Relaxed surfaces of Y3IrO (Cmcm)

Miller indices refer to the conventional cell with roughly a = 3.7 Å, b = 12.2 Å, c = 9.1 Å. A slab's termination, or an adsorbate's site, needn't be the most stable one. Unless it was free, the lattice is the bulk crystal's, which may come from another functional.

A (010) slab with Y2 beyond the crystal's formula (8 Ir, 8 O and 26 Y atoms), relaxed in r2SCAN:
42
Lattice="3.721 0 0 0 17.9953 0 0 0 28.9724" pbc="T T F"
Y 0 11.296 7.837
O 0 9.214 8.662
O 0 13.339 8.728
Y 0 7.04 9.163
Y 0 15.492 9.266
Y 1.861 3.948 10.045
Y 1.861 9.669 10.081
Y 1.861 0.561 10.158
Y 1.861 12.85 10.15
Ir 1.861 6.767 11.191
Ir 1.861 15.737 11.3
Ir 0 2.283 11.449
Ir 0 11.246 11.728
Y 0 5.094 12.724
Y 0 8.444 12.79
Y 0 14.074 12.905
Y 0 17.387 12.858
Y 1.861 2.254 13.631
Y 1.861 11.251 13.825
O 1.861 4.496 14.4
O 1.861 0 14.486
O 1.861 8.998 14.486
O 1.861 13.499 14.572
Y 1.861 6.744 15.147
Y 1.861 15.741 15.342
Y 0 0.609 16.114
Y 0 3.921 16.068
Y 0 9.552 16.183
Y 0 12.901 16.248
Ir 0 6.749 17.244
Ir 0 15.712 17.523
Ir 1.861 2.258 17.672
Ir 1.861 11.228 17.782
Y 1.861 5.145 18.822
Y 1.861 17.435 18.815
Y 1.861 8.326 18.892
Y 1.861 14.047 18.928
Y 0 2.504 19.706
Y 0 10.955 19.81
O 0 4.657 20.245
O 0 8.781 20.31
Y 0 6.699 21.135

A (010) slab (12 Ir, 12 O and 36 Y atoms), relaxed in r2SCAN:
60
Lattice="7.442 0 0 0 8.9976 0 0 0 33.511" pbc="T T F"
O 0 4.696 8.096
O 3.721 4.696 8.096
Y 0 6.753 8.543
Y 3.721 6.753 8.543
Y 1.861 3.945 8.992
Y 5.582 3.945 8.992
Y 1.861 0.654 9.549
Y 5.582 0.654 9.549
Ir 1.861 6.833 10.564
Ir 5.582 6.833 10.564
Ir 0 2.173 10.869
Ir 3.721 2.173 10.869
Y 0 5.042 11.931
Y 3.721 5.042 11.931
Y 0 8.409 12.136
Y 3.721 8.409 12.136
Y 1.861 2.229 12.98
Y 5.582 2.229 12.98
O 1.861 4.464 13.686
O 5.582 4.464 13.686
O 1.861 8.951 13.768
O 5.582 8.951 13.768
Y 1.861 6.689 14.49
Y 5.582 6.689 14.49
Y 0 0.537 15.398
Y 3.721 0.537 15.398
Y 0 3.88 15.354
Y 3.721 3.88 15.354
Ir 0 6.72 16.655
Ir 3.721 6.72 16.655
Ir 1.861 2.221 16.856
Ir 5.582 2.221 16.856
Y 1.861 5.036 18.113
Y 5.582 5.036 18.113
Y 1.861 8.379 18.157
Y 5.582 8.379 18.157
Y 0 2.19 19.021
Y 3.721 2.19 19.021
O 0 4.452 19.743
O 3.721 4.452 19.743
O 0 8.963 19.825
O 3.721 8.963 19.825
Y 0 6.728 20.531
Y 3.721 6.728 20.531
Y 1.861 3.91 21.375
Y 5.582 3.91 21.375
Y 1.861 0.543 21.58
Y 5.582 0.543 21.58
Ir 1.861 6.672 22.642
Ir 5.582 6.672 22.642
Ir 0 2.334 22.947
Ir 3.721 2.334 22.947
Y 0 5.152 23.962
Y 3.721 5.152 23.962
Y 0 8.444 24.519
Y 3.721 8.444 24.519
Y 1.861 2.254 24.968
Y 5.582 2.254 24.968
O 1.861 0.197 25.415
O 5.582 0.197 25.415

A (010) slab (4 Ir, 4 O and 12 Y atoms), relaxed in r2SCAN:
20
Lattice="3.721 0 0 0 8.9976 0 0 0 27.4407" pbc="T T F"
O 0 8.734 8.092
Y 0 6.678 8.538
Y 1.861 0.483 8.994
Y 1.861 3.778 9.538
Ir 1.861 6.627 10.56
Ir 0 2.262 10.869
Y 0 8.416 11.941
Y 0 5.043 12.115
Y 1.861 2.203 12.984
O 1.861 0 13.72
O 1.861 4.499 13.72
Y 1.861 6.795 14.457
Y 0 3.955 15.326
Y 0 0.581 15.5
Ir 0 6.735 16.571
Ir 1.861 2.371 16.881
Y 1.861 5.22 17.903
Y 1.861 8.515 18.447
Y 0 2.319 18.903
O 0 0.263 19.348

A (010) slab with Ir2Y6 beyond the crystal's formula (8 Ir, 6 O and 24 Y atoms), relaxed in r2SCAN:
38
Lattice="7.442 0 0 0 8.9976 0 0 0 27.4407" pbc="T T F"
O 0 8.754 8.071
Y 0 6.676 8.452
Y 3.721 6.591 8.686
Y 1.715 0.493 9.176
Y 5.727 0.493 9.176
Y 1.852 3.763 9.48
Y 5.59 3.763 9.48
Ir 1.811 6.665 10.539
Ir 5.631 6.665 10.539
Ir 3.721 2.131 10.731
Ir 0 2.199 10.858
Y 3.721 8.435 11.949
Y 0 8.41 12.044
Y 0 5.051 12.113
Y 3.721 5.07 12.094
Y 1.897 2.215 12.963
Y 5.545 2.215 12.963
O 1.912 0 13.72
O 5.53 0 13.72
O 1.879 4.499 13.72
O 5.563 4.499 13.72
Y 1.897 6.783 14.478
Y 5.545 6.783 14.478
Y 0 3.946 15.328
Y 3.721 3.927 15.347
Y 0 0.587 15.397
Y 3.721 0.563 15.492
Ir 0 6.799 16.583
Ir 3.721 6.867 16.71
Ir 1.811 2.333 16.902
Ir 5.631 2.333 16.902
Y 1.852 5.234 17.96
Y 5.59 5.234 17.96
Y 1.715 8.505 18.265
Y 5.727 8.505 18.265
Y 3.721 2.407 18.755
Y 0 2.322 18.989
O 0 0.244 19.37

A (010) slab with Ir2Y6 beyond the crystal's formula (4 Ir, 2 O and 12 Y atoms), relaxed in r2SCAN:
18
Lattice="3.721 0 0 0 8.9976 0 0 0 25.9089" pbc="T T F"
Y 0 6.748 7.8
Y 1.861 0.619 8.604
Y 1.861 3.88 8.604
Ir 1.861 6.748 9.75
Ir 0 2.249 9.992
Y 0 5.079 11.31
Y 0 8.418 11.31
Y 1.861 2.249 12.166
O 1.861 0 12.954
O 1.861 4.499 12.954
Y 1.861 6.748 13.743
Y 0 0.58 14.599
Y 0 3.919 14.599
Ir 0 6.748 15.917
Ir 1.861 2.249 16.159
Y 1.861 5.118 17.305
Y 1.861 8.379 17.305
Y 0 2.249 18.109

A (010) slab with Ir2Y8 beyond the crystal's formula (8 Ir, 6 O and 26 Y atoms), relaxed in r2SCAN:
40
Lattice="3.721 0 0 0 17.9953 0 0 0 28.9724" pbc="T T F"
Y 0 11.502 7.703
O 0 13.383 8.703
Y 0 6.825 9.277
Y 0 15.535 9.258
Y 1.861 0.545 10.132
Y 1.861 3.876 10.128
Y 1.861 9.649 10.078
Y 1.861 12.853 10.143
Ir 1.861 6.676 11.259
Ir 1.861 15.758 11.282
Ir 0 2.212 11.501
Ir 0 11.119 11.612
Y 0 5.071 12.818
Y 0 8.424 12.812
Y 0 17.426 12.841
Y 0 14.118 12.857
Y 1.861 2.246 13.69
Y 1.861 11.249 13.733
O 1.861 0 14.486
O 1.861 4.497 14.486
O 1.861 8.998 14.486
O 1.861 13.498 14.486
Y 1.861 6.747 15.239
Y 1.861 15.749 15.283
Y 0 0.569 16.132
Y 0 3.878 16.115
Y 0 9.571 16.161
Y 0 12.924 16.154
Ir 0 6.877 17.361
Ir 0 15.783 17.471
Ir 1.861 2.237 17.691
Ir 1.861 11.32 17.714
Y 1.861 5.142 18.829
Y 1.861 14.12 18.844
Y 1.861 17.45 18.841
Y 1.861 8.346 18.894
Y 0 2.46 19.715
Y 0 11.17 19.695
O 0 4.613 20.27
Y 0 6.493 21.27

A (010) slab with Y2O2 beyond the crystal's formula (8 Ir, 10 O and 26 Y atoms), relaxed in r2SCAN:
44
Lattice="3.721 0 0 0 17.9953 0 0 0 28.9724" pbc="T T F"
Y 0 11.264 7.877
O 0 4.783 8.745
O 0 9.191 8.666
O 0 13.275 8.824
Y 0 6.905 9.134
Y 0 15.425 9.35
Y 1.861 4.018 9.626
Y 1.861 9.558 10.054
Y 1.861 0.54 10.204
Y 1.861 12.768 10.247
Ir 1.861 6.89 11.251
Ir 1.861 15.668 11.368
Ir 0 2.101 11.484
Ir 0 11.218 11.803
Y 0 5.109 12.548
Y 0 8.517 12.823
Y 0 17.378 12.886
Y 0 14.061 12.986
Y 1.861 2.253 13.564
Y 1.861 11.287 13.927
O 1.861 4.476 14.314
O 1.861 0 14.486
O 1.861 8.998 14.486
O 1.861 13.519 14.658
Y 1.861 6.709 15.045
Y 1.861 15.743 15.408
Y 0 3.935 15.987
Y 0 0.617 16.087
Y 0 9.478 16.149
Y 0 12.886 16.424
Ir 0 6.778 17.169
Ir 0 15.894 17.489
Ir 1.861 2.327 17.605
Ir 1.861 11.106 17.722
Y 1.861 5.227 18.726
Y 1.861 17.456 18.769
Y 1.861 8.437 18.918
Y 1.861 13.977 19.346
Y 0 2.571 19.622
Y 0 11.09 19.838
O 0 4.72 20.148
O 0 13.213 20.227
O 0 8.805 20.306
Y 0 6.732 21.095

A (010) slab (4 Ir, 4 O and 12 Y atoms), relaxed in r2SCAN:
20
Lattice="3.721 0 0 0 8.9976 0 0 0 27.4407" pbc="T T F"
O 0 4.668 8.1
Y 0 6.726 8.543
Y 1.861 3.908 8.988
Y 1.861 0.619 9.559
Ir 1.861 6.833 10.572
Ir 0 2.142 10.872
Y 0 5.032 11.92
Y 0 8.405 12.163
Y 1.861 2.201 12.976
O 1.861 4.451 13.632
O 1.861 8.95 13.808
Y 1.861 6.699 14.465
Y 0 3.907 15.278
Y 0 0.533 15.521
Ir 0 6.641 16.568
Ir 1.861 2.334 16.869
Y 1.861 5.118 17.882
Y 1.861 8.407 18.453
Y 0 2.227 18.897
O 0 0.169 19.34

A (010) slab with H added as an adsorbate (1 H, 8 Ir, 8 O and 24 Y atoms), relaxed in r2SCAN with the first 22 atoms held:
41
Lattice="7.442 0 0 0 8.9976 0 0 0 27.4407" pbc="T T F"
O 0 4.668 6.85
O 3.721 4.668 6.85
Y 0 6.726 7.293
Y 3.721 6.726 7.293
Y 1.861 3.908 7.738
Y 5.582 3.908 7.738
Y 1.861 0.619 8.309
Y 5.582 0.619 8.309
Ir 1.861 6.833 9.322
Ir 5.582 6.833 9.322
Ir 0 2.142 9.622
Ir 3.721 2.142 9.622
Y 0 5.032 10.67
Y 3.721 5.032 10.67
Y 0 8.405 10.913
Y 3.721 8.405 10.913
Y 1.861 2.201 11.726
Y 5.582 2.201 11.726
O 1.861 4.451 12.382
O 5.582 4.451 12.382
O 1.861 8.95 12.558
O 5.582 8.95 12.558
Y 1.879 6.69 13.234
Y 5.563 6.69 13.234
Y 0 3.914 13.997
Y 3.721 3.902 14.09
Y 0 0.524 14.227
Y 3.721 0.539 14.23
Ir 0 6.597 15.289
Ir 3.721 6.545 15.364
Ir 1.798 2.304 15.596
Ir 5.644 2.304 15.596
Y 1.753 5.014 16.741
Y 5.689 5.014 16.741
Y 1.842 8.347 17.122
Y 5.6 8.347 17.122
Y 3.721 2.148 17.533
Y 0 2.179 17.714
O 3.721 0.094 17.988
O 0 0.075 18.069
H 0 4.434 18.155

A (010) slab with H added as an adsorbate (1 H, 8 Ir, 8 O and 24 Y atoms), relaxed in r2SCAN with the first 22 atoms held:
41
Lattice="7.442 0 0 0 8.9976 0 0 0 27.4407" pbc="T T F"
O 0 4.668 6.85
O 3.721 4.668 6.85
Y 0 6.726 7.293
Y 3.721 6.726 7.293
Y 1.861 3.908 7.738
Y 5.582 3.908 7.738
Y 1.861 0.619 8.309
Y 5.582 0.619 8.309
Ir 1.861 6.833 9.322
Ir 5.582 6.833 9.322
Ir 0 2.142 9.622
Ir 3.721 2.142 9.622
Y 0 5.032 10.67
Y 3.721 5.032 10.67
Y 0 8.405 10.913
Y 3.721 8.405 10.913
Y 1.861 2.201 11.726
Y 5.582 2.201 11.726
O 1.861 4.451 12.382
O 5.582 4.451 12.382
O 1.861 8.95 12.558
O 5.582 8.95 12.558
Y 1.861 6.694 13.231
Y 5.582 6.679 13.222
Y 0.012 3.897 14.056
Y 3.709 3.897 14.056
Y 3.739 0.518 14.243
Y 7.424 0.518 14.243
Ir 0.01 6.637 15.342
Ir 3.711 6.637 15.342
Ir 1.861 2.243 15.523
Ir 5.582 2.361 15.628
Y 5.582 5.138 16.632
Y 1.861 5.102 16.715
Y 1.861 8.453 17.145
Y 5.582 8.499 17.224
Y 0.099 2.299 17.68
Y 3.622 2.299 17.68
O 0.022 0.235 18.088
O 3.699 0.235 18.088
H 1.861 3.589 18.555

A (010) slab with CH3 added as an adsorbate (1 C, 3 H, 8 Ir, 8 O and 24 Y atoms), relaxed in r2SCAN with the first 22 atoms held:
44
Lattice="7.442 0 0 0 8.9976 0 0 0 27.4407" pbc="T T F"
O 0 4.668 6.85
O 3.721 4.668 6.85
Y 0 6.726 7.293
Y 3.721 6.726 7.293
Y 1.861 3.908 7.738
Y 5.582 3.908 7.738
Y 1.861 0.619 8.309
Y 5.582 0.619 8.309
Ir 1.861 6.833 9.322
Ir 5.582 6.833 9.322
Ir 0 2.142 9.622
Ir 3.721 2.142 9.622
Y 0 5.032 10.67
Y 3.721 5.032 10.67
Y 0 8.405 10.913
Y 3.721 8.405 10.913
Y 1.861 2.201 11.726
Y 5.582 2.201 11.726
O 1.861 4.451 12.382
O 5.582 4.451 12.382
O 1.861 8.95 12.558
O 5.582 8.95 12.558
Y 1.881 6.685 13.23
Y 5.56 6.686 13.231
Y 0 3.91 14.009
Y 3.721 3.903 14.096
Y 3.719 0.537 14.226
Y 7.44 0.517 14.22
Ir 0 6.608 15.294
Ir 3.722 6.549 15.36
Ir 1.796 2.308 15.597
Ir 5.646 2.309 15.601
Y 1.755 5.032 16.745
Y 5.689 5.032 16.745
Y 1.847 8.357 17.113
Y 5.598 8.358 17.113
Y 3.721 2.159 17.522
Y 0.003 2.186 17.714
O 3.722 0.104 17.983
O 0.001 0.081 18.067
C 0.007 4.646 18.817
H 0.859 5.295 19.1
H 6.583 5.276 19.103
H 0.016 3.915 19.649

A (010) slab with O added as an adsorbate (8 Ir, 9 O and 24 Y atoms), relaxed in r2SCAN with the first 22 atoms held:
41
Lattice="7.442 0 0 0 8.9976 0 0 0 27.4407" pbc="T T F"
O 0 4.668 6.85
O 3.721 4.668 6.85
Y 0 6.726 7.293
Y 3.721 6.726 7.293
Y 1.861 3.908 7.738
Y 5.582 3.908 7.738
Y 1.861 0.619 8.309
Y 5.582 0.619 8.309
Ir 1.861 6.833 9.322
Ir 5.582 6.833 9.322
Ir 0 2.142 9.622
Ir 3.721 2.142 9.622
Y 0 5.032 10.67
Y 3.721 5.032 10.67
Y 0 8.405 10.913
Y 3.721 8.405 10.913
Y 1.861 2.201 11.726
Y 5.582 2.201 11.726
O 1.861 4.451 12.382
O 5.582 4.451 12.382
O 1.861 8.95 12.558
O 5.582 8.95 12.558
Y 1.878 6.678 13.232
Y 5.564 6.678 13.232
Y 0 3.9 14.027
Y 3.721 3.914 14.139
Y 0 0.508 14.215
Y 3.721 0.514 14.217
Ir 0 6.646 15.251
Ir 3.721 6.594 15.346
Ir 1.824 2.266 15.57
Ir 5.618 2.266 15.57
Y 1.696 5.031 16.829
Y 5.746 5.031 16.829
Y 1.839 8.389 17.113
Y 5.603 8.389 17.113
Y 3.721 2.165 17.525
Y 0 2.23 17.712
O 3.721 0.117 18.002
O 0 4.389 18.001
O 0 0.064 18.063

A (010) slab with O added as an adsorbate (8 Ir, 9 O and 24 Y atoms), relaxed in r2SCAN with the first 22 atoms held:
41
Lattice="7.442 0 0 0 8.9976 0 0 0 27.4407" pbc="T T F"
O 0 4.668 6.85
O 3.721 4.668 6.85
Y 0 6.726 7.293
Y 3.721 6.726 7.293
Y 1.861 3.908 7.738
Y 5.582 3.908 7.738
Y 1.861 0.619 8.309
Y 5.582 0.619 8.309
Ir 1.861 6.833 9.322
Ir 5.582 6.833 9.322
Ir 0 2.142 9.622
Ir 3.721 2.142 9.622
Y 0 5.032 10.67
Y 3.721 5.032 10.67
Y 0 8.405 10.913
Y 3.721 8.405 10.913
Y 1.861 2.201 11.726
Y 5.582 2.201 11.726
O 1.861 4.451 12.382
O 5.582 4.451 12.382
O 1.861 8.95 12.558
O 5.582 8.95 12.558
Y 1.861 6.677 13.235
Y 5.582 6.668 13.234
Y 0.006 3.882 14.089
Y 3.715 3.882 14.089
Y 3.744 0.503 14.217
Y 7.419 0.503 14.217
Ir 0.011 6.65 15.334
Ir 3.71 6.65 15.334
Ir 1.861 2.121 15.422
Ir 5.582 2.408 15.651
Y 5.582 5.172 16.649
Y 1.861 5.11 16.791
Y 1.861 8.473 17.126
Y 5.582 8.541 17.219
Y 0.153 2.321 17.723
Y 3.568 2.321 17.723
O 0.026 0.231 18.093
O 3.695 0.231 18.093
O 1.861 3.566 18.334

A (010) slab with O2H added as an adsorbate (1 H, 8 Ir, 10 O and 24 Y atoms), relaxed in r2SCAN with the first 22 atoms held:
43
Lattice="7.442 0 0 0 8.9976 0 0 0 27.4407" pbc="T T F"
O 0 4.668 6.85
O 3.721 4.668 6.85
Y 0 6.726 7.293
Y 3.721 6.726 7.293
Y 1.861 3.908 7.738
Y 5.582 3.908 7.738
Y 1.861 0.619 8.309
Y 5.582 0.619 8.309
Ir 1.861 6.833 9.322
Ir 5.582 6.833 9.322
Ir 0 2.142 9.622
Ir 3.721 2.142 9.622
Y 0 5.032 10.67
Y 3.721 5.032 10.67
Y 0 8.405 10.913
Y 3.721 8.405 10.913
Y 1.861 2.201 11.726
Y 5.582 2.201 11.726
O 1.861 4.451 12.382
O 5.582 4.451 12.382
O 1.861 8.95 12.558
O 5.582 8.95 12.558
Y 1.86 6.662 13.245
Y 5.582 6.664 13.239
Y 3.723 3.889 14.122
Y 7.44 3.888 14.122
Y 3.725 0.483 14.199
Y 7.438 0.484 14.199
Ir 1.861 2.153 15.431
Ir 3.731 6.701 15.37
Ir 7.432 6.701 15.37
Ir 5.58 2.316 15.53
Y 1.861 5.214 16.801
Y 5.582 5.195 16.752
Y 1.861 8.628 17.169
Y 5.582 8.661 17.165
Y 0.062 2.47 17.774
Y 3.659 2.47 17.776
O 0.004 0.374 18.117
O 3.718 0.374 18.119
O 1.861 3.663 18.332
O 5.582 3.755 18.663
H 5.583 4.156 19.542
